Relaxed surfaces of CsMo2O4F5 (C2/c)

Miller indices refer to the conventional cell with roughly a = 11.5 Å, b = 15.0 Å, c = 5.3 Å, beta = 117.5°. A slab's termination, or an adsorbate's site, needn't be the most stable one. Unless it was free, the lattice is the bulk crystal's, which may come from another functional.

A (110) slab (4 Cs, 20 F, 8 Mo and 16 O atoms), relaxed in r2SCAN+rVV10:
48
Lattice="5.3468 0 0 -2.4013 9.0186 0 0 0 32.8395" pbc="T T F"
F 1.27 6.589 8.234
O 0.105 4.444 9.49
Mo 1.143 5.725 9.863
F 0.944 0.464 10.019
Cs 3.609 1.969 9.959
O 2.621 4.927 10.006
F -0.471 7 10.329
F 2.175 7.479 10.61
Mo -1.526 8.392 11.565
F 0.847 5.458 11.932
O 1.631 2.817 12.108
O -0.04 8.766 12.269
O -0.907 3.416 12.427
O 5.161 0.308 12.492
F -1.759 6.701 12.683
Mo 0.616 3.794 13.046
F 2.31 4.697 13.965
F -0.362 5.185 14.328
F 0.601 2.771 14.627
Mo 3.298 6.434 14.702
O 1.828 7.254 14.659
Cs 3.235 1.182 14.947
O -0.971 7.658 15.138
F 3.198 5.479 16.314
F 0.517 0.899 16.526
O 2.284 7.74 17.702
Cs 0.48 5.196 17.892
Mo -1.986 8.963 18.137
F 3.113 3.607 18.212
O -0.515 8.144 18.18
F 4.076 1.194 18.512
F 1.404 1.682 18.875
Mo 3.098 2.584 19.794
F -2.275 8.696 20.157
O -1.447 6.071 20.348
O -0.726 2.963 20.413
O 1.353 6.631 20.57
O 2.084 3.561 20.732
F 2.868 0.921 20.908
Mo 2.839 7.005 21.274
F -0.863 7.919 22.229
F 1.784 8.397 22.511
O 1.093 1.451 22.834
F 2.77 5.915 22.82
Cs 0.105 4.41 22.881
Mo 2.571 0.654 22.977
O 3.609 1.935 23.35
F 0.043 8.809 24.606

A (001) slab (6 Cs, 30 F, 12 Mo and 24 O atoms), relaxed in r2SCAN+rVV10 with the first 38 atoms held:
72
Lattice="9.3329 0 0 -2.358 9.0301 0 0 0 32.7703" pbc="T T F"
F 1.654 0.855 12.748
Cs 6.503 4.319 12.748
O 4.373 1.04 12.869
O 0.294 4.143 13.04
F 2.786 3.197 13.131
F 2.458 5.814 13.363
Mo -1.058 8.125 13.725
Mo 1.452 4.467 14.195
F 7.268 6.778 14.557
F -0.035 0.365 14.789
O 0.1 8.45 14.88
O 7.712 2.522 15.052
F 1.097 2.707 15.173
Cs 3.223 8.274 15.173
O 0.589 5.384 15.294
O 4.622 2.221 15.465
F 3.078 4.394 15.556
F 5.692 4.738 15.788
Mo 8.816 1.919 16.15
Mo 4.644 3.424 16.62
F 7.768 0.605 16.982
F 1.049 0.949 17.214
O -0.495 3.122 17.305
O 1.18 8.989 17.477
F 3.03 2.636 17.598
Cs -1.454 6.1 17.598
O 5.748 2.821 17.719
O 1.67 5.924 17.89
F 4.162 4.978 17.981
F 3.834 7.595 18.213
Mo 2.676 0.876 18.575
Mo 2.827 6.248 19.045
F -0.689 8.559 19.407
F 1.341 2.146 19.639
O 3.833 1.201 19.73
O -0.245 4.303 19.902
Cs 6.957 1.025 20.023
F 2.473 4.488 20.023
O -0.153 2.394 7.958
F 0.884 4.508 9.265
Mo -0.018 2.876 9.554
O 7.815 3.471 10.038
O 6.176 0.521 10.22
F 9.021 1.025 10.238
F 5.78 7.679 10.235
Cs 2.043 6.845 10.456
O 3.157 0.525 10.556
F 1.538 2.654 10.808
F 4.242 3.044 10.968
Mo 7.409 0.083 11.29
Mo 3.261 1.682 11.781
O 7.562 1.448 12.3
F 4.047 7.9 12.349
F 6.639 8.266 12.51
O -0.201 7.209 12.579
O 1.97 7.164 20.191
F 4.463 6.107 20.26
F 7.055 6.473 20.421
O 5.898 3.895 20.47
Mo 0.866 3.662 20.989
Mo 6.051 5.26 21.48
F -0.114 2.299 21.802
F 2.59 2.689 21.962
O 0.97 4.818 22.215
Cs -0.274 7.528 22.314
F 4.439 4.318 22.533
F 5.322 6.694 22.535
O 7.284 4.822 22.55
O 5.645 1.872 22.732
Mo 4.145 2.467 23.217
F 3.243 0.835 23.506
O 4.28 2.949 24.812

A (021) slab (6 Cs, 30 F, 12 Mo and 24 O atoms), relaxed in r2SCAN+rVV10 with the first 26 atoms held:
72
Lattice="9.4875 0 0 4.1547 10.6268 0 0 0 28.551" pbc="T T F"
O 8.96 0.21 12.244
O 7.048 4.49 12.253
F 4.143 0.016 12.632
O 8.038 7.904 12.742
F 10.296 2.528 12.894
F 4.387 5.906 13.079
Mo 7.24 9.252 13.313
Mo 9.28 1.121 13.603
O 10.784 9.114 13.637
F 1.694 0.174 13.72
F 5.535 8.19 13.694
O 7.823 1.903 13.84
Cs 9.551 5.412 13.913
Cs 4.797 2.353 14.638
O 6.525 5.862 14.711
F 3.167 7.591 14.831
Mo 5.068 6.644 14.948
O 7.718 9.278 14.914
F 12.968 10.202 14.857
Mo 11.262 9.14 15.238
F 9.961 1.859 15.472
F 4.052 5.237 15.657
O 10.465 10.488 15.809
F 10.205 7.749 15.919
O 7.3 3.275 16.298
O 5.388 7.555 16.307
O 9.149 5.263 8.105
O 5.493 7.813 8.143
F 6.577 10.178 9.024
F 9.93 7.639 9.122
F 5.785 3.021 9.29
Mo 8.799 6.185 9.463
O 2.852 5.694 9.647
Mo 5.535 8.707 9.56
O 4.007 9.413 9.624
F 7.083 5.201 9.75
F 7.525 7.677 9.833
Cs 1.737 2.612 9.947
O 8.165 2.725 10.575
F 5.027 7.103 10.73
Cs 10.66 10.022 10.657
O 9.576 5.446 10.765
Mo 6.679 3.47 10.938
F 4.743 4.443 11.04
Mo 3.371 5.974 11.228
F 6.187 9.367 11.452
O 12.008 7.366 11.677
F 5.782 2.057 11.805
F 2.36 4.638 12.102
F 2.501 3.127 16.449
F 8.566 5.708 16.746
O 2.34 0.399 16.874
F 12.316 9.025 17.099
Mo 1.489 1.791 17.323
F 9.605 3.323 17.511
Mo 7.669 4.295 17.613
F 9.32 0.662 17.821
O 4.772 2.319 17.786
Cs 7.843 8.37 17.894
O 6.183 5.04 17.976
Cs 3.123 5.153 18.604
F 6.823 0.088 18.718
F 7.265 2.564 18.801
O 2.008 2.072 18.904
O 5.008 8.979 18.927
Mo 12.968 9.685 18.991
Mo 5.549 1.58 19.088
F 8.563 4.744 19.261
F 4.418 0.126 19.429
F 11.926 8.214 19.527
O 5.199 2.502 20.446
O 13.01 10.579 20.408

A (021) slab (6 Cs, 30 F, 12 Mo and 24 O atoms), relaxed in r2SCAN+rVV10 with the first 30 atoms held:
72
Lattice="9.4875 0 0 4.1547 10.6268 0 0 0 30.203" pbc="T T F"
O 12.125 7.422 12.581
F 2.377 4.683 12.691
O 8.96 0.21 13.07
O 7.048 4.49 13.079
F 4.143 0.016 13.458
O 8.038 7.904 13.568
F 10.296 2.528 13.72
F 4.387 5.906 13.905
Mo 7.24 9.252 14.139
Mo 9.28 1.121 14.429
F 1.694 0.174 14.546
F 5.535 8.19 14.52
O 10.784 9.114 14.463
O 7.823 1.903 14.666
Cs 9.551 5.412 14.739
Cs 4.797 2.353 15.464
O 6.525 5.862 15.537
F 3.167 7.591 15.657
O 7.718 9.278 15.74
F 12.968 10.202 15.683
Mo 5.068 6.644 15.774
Mo 11.262 9.14 16.064
F 9.961 1.859 16.298
F 4.052 5.237 16.483
O 10.465 10.488 16.635
F 10.205 7.749 16.745
O 7.3 3.275 17.124
O 5.388 7.555 17.133
F 2.483 3.082 17.512
O 2.223 0.343 17.622
F 7.465 6.256 8.59
O 9.886 5.216 8.863
O 5.431 8.015 8.871
F 10.028 7.832 9.628
Mo 8.931 6.328 9.7
F 6.453 10.392 9.833
F 6.636 4.387 10.137
Mo 5.643 8.769 10.347
O 2.904 5.958 10.392
F 7.549 7.925 10.54
Cs 1.415 2.738 10.662
O 4.074 9.311 10.684
O 8.899 5.652 11.254
O 7.942 2.509 11.468
F 5.181 7.019 11.501
Cs 10.65 9.928 11.57
F 4.692 4.358 11.686
Mo 6.606 3.523 11.783
Mo 3.458 6.081 11.977
F 6.224 9.421 12.316
F 5.497 2.123 12.396
F 8.851 5.642 17.807
F 12.278 8.971 17.887
Mo 1.402 1.684 18.226
Mo 7.742 4.242 18.42
F 9.656 3.407 18.517
Cs 7.852 8.464 18.633
F 9.167 0.747 18.702
O 6.406 5.257 18.735
O 5.449 2.113 18.949
Cs 3.446 5.027 19.541
O 4.941 9.081 19.519
F 10.954 10.467 19.663
O 1.957 1.807 19.811
Mo 12.859 9.623 19.856
F 7.712 3.378 20.066
F 12.049 8 20.37
Mo 5.417 1.437 20.503
F 8.474 10.56 20.575
O 4.462 2.549 21.34
O 13.071 10.377 21.332
F 6.883 1.509 21.613

A (110) slab (6 Cs, 30 F, 12 Mo and 24 O atoms), relaxed in r2SCAN+rVV10 with the first 26 atoms held:
72
Lattice="5.3468 0 0 -2.4013 9.0186 0 0 0 41.3161" pbc="T T F"
F 3.209 5.326 16.173
F 0.505 1.052 16.667
O 2.323 7.837 17.736
Cs 0.52 5.242 17.858
O -0.49 8.206 18.124
Mo -1.944 9.017 18.217
F 3.178 3.687 18.513
F 4.176 1.247 18.756
F 1.502 1.657 19.043
Mo 3.131 2.589 20.033
F -2.153 8.594 20.207
O -1.282 6.013 20.338
O 1.531 6.504 20.553
O -0.762 2.954 20.763
O 2.051 3.445 20.978
F 2.922 0.864 21.109
Mo 2.984 6.869 21.283
F -0.734 7.801 22.273
F 1.94 8.211 22.561
F 2.937 5.771 22.803
Mo 2.712 0.441 23.099
O 1.259 1.252 23.192
Cs 0.248 4.216 23.458
O 3.792 1.621 23.58
F 0.264 8.406 24.649
F 2.906 4.132 25.143
F 1.249 6.652 8.166
O 0.086 4.472 9.365
Cs 3.611 1.974 9.839
Mo 1.128 5.74 9.771
O 2.605 4.937 9.884
F 0.94 0.478 9.965
F -0.484 7.014 10.268
F 2.172 7.479 10.551
Mo -1.538 8.4 11.504
F 0.834 5.437 11.825
O 1.609 2.798 11.956
O -0.059 8.762 12.23
O 4.426 3.4 12.315
O 5.14 0.302 12.435
F -1.771 6.701 12.625
Mo 0.61 3.756 12.929
F 2.303 4.653 13.83
F -0.358 5.155 14.214
F 0.605 2.703 14.492
Mo 3.291 6.378 14.622
O 1.801 7.164 14.626
Cs 3.245 1.104 14.952
O -1.013 7.607 15.126
O 1.782 1.851 26.19
Cs 2.87 8.354 26.364
O 4.314 2.294 26.69
Mo 2.825 3.081 26.694
F 0.163 6.755 26.824
F 1.127 4.303 27.102
F 3.813 4.805 27.486
Mo 0.159 5.702 28.387
F 2.54 2.757 28.691
O 3.377 0.138 28.881
O 1.689 6.058 29.001
O 0.827 0.696 29.086
O -0.84 6.66 29.36
F -0.066 4.022 29.491
Mo 2.306 1.058 29.812
F 3.944 1.979 30.765
F 1.252 2.444 31.048
O 3.51 4.521 31.432
F -0.172 8.98 31.351
Mo -0.359 3.718 31.545
Cs 2.504 7.484 31.477
O 0.682 4.986 31.951
F -0.48 2.806 33.15
